Relaxed structures: In0.1875Ga0.8125As0.625Sb0.375/Al0.5Ga0.5As0.375Sb0.625 on InP(001)

Each layer is strained to the substrate's lattice, and an alloy is one quasirandom cell.

A superlattice of the two layers (Al14As24Ga29In5Sb24), relaxed in r2SCAN:
96
Lattice="8.3226 0 0 0 8.3226 0 0 0 35.8272" pbc="T T T"
In 4.205 8.287 0.846
Ga 4.172 4.19 0.85
Ga 8.312 4.18 0.94
In 8.283 8.302 0.919
As 2.124 4.179 2.247
As 6.196 4.182 2.303
As 2.11 8.299 2.395
As 6.214 8.301 2.505
Ga 2.175 2.114 3.638
Ga 6.131 2.131 3.732
Ga 2.113 6.2 3.707
Ga 6.209 6.188 3.796
Sb 0.031 2.171 5.12
As 0.041 6.137 5.064
As 4.11 2.094 5.156
As 4.119 6.23 5.164
Ga 4.073 4.166 6.534
Ga 4.084 8.32 6.549
Ga 0.113 4.278 6.634
In 0.1 8.198 6.651
As 2.126 4.199 8.041
Sb 6.224 4.205 8.044
As 2.22 8.293 8.161
Sb 6.131 8.29 8.183
Ga 2.116 2.126 9.427
Ga 2.2 6.199 9.534
Ga 6.241 2.135 9.607
Ga 6.11 6.191 9.723
Sb 0.063 2.155 11.067
Sb 4.125 2.183 11.095
As 4.104 6.135 11.101
Sb 0.039 6.183 11.066
Ga 0.031 4.175 12.723
Ga 4.13 4.262 12.669
In 4.121 8.223 12.655
In 0.038 0.005 12.79
As 6.218 4.196 14.044
As 2.106 4.197 14.116
As 6.196 8.3 14.236
As 2.128 8.299 14.335
Ga 2.186 2.148 15.53
Ga 6.141 2.134 15.454
Ga 6.23 6.197 15.542
Ga 2.089 6.182 15.622
Sb 8.298 2.128 16.947
As 4.193 2.137 16.959
As 4.191 6.194 16.96
As 8.288 6.191 16.953
Al 4.188 8.318 18.248
Al 8.29 8.21 18.339
Ga 4.223 4.176 18.402
Al 8.222 4.27 18.482
As 6.206 4.186 19.891
Sb 2.105 8.3 19.85
Sb 6.209 8.308 19.931
Sb 2.096 4.193 19.953
Al 6.221 2.218 21.367
Al 6.211 6.113 21.412
Al 2.095 2.043 21.458
Ga 2.114 6.29 21.509
Sb 4.181 2.096 23.043
Sb 8.295 2.094 22.975
Sb 8.306 6.229 23.014
Sb 4.18 6.228 23.081
Ga 4.278 0.007 24.627
Al 8.194 0.023 24.582
Ga 0.096 4.14 24.582
Ga 4.05 4.155 24.653
Sb 2.067 0.01 26.06
As 6.26 0.029 26.094
As 2.046 4.133 26.088
Sb 6.259 4.146 26.066
Ga 1.986 6.139 27.514
Ga 6.322 6.327 27.495
Al 6.244 1.994 27.59
Ga 2.073 2.16 27.584
As 4.167 2.098 28.966
As 8.311 2.081 28.961
Sb 4.165 6.237 28.977
As 8.303 6.229 28.958
Al 8.22 4.149 30.339
Al 0.023 8.32 30.309
Al 4.125 0.119 30.422
Ga 4.26 4.072 30.452
Sb 6.271 0.015 31.929
Sb 2.055 4.131 31.877
As 6.28 4.125 31.865
Sb 2.039 0.012 32
Al 6.261 6.094 33.344
Al 6.278 2.209 33.41
Ga 2.066 6.183 33.487
Al 2.049 2.122 33.556
Sb 4.205 2.175 35.028
Sb 4.2 6.14 34.961
Sb 8.287 6.137 35.033
Sb 8.279 2.185 35.106
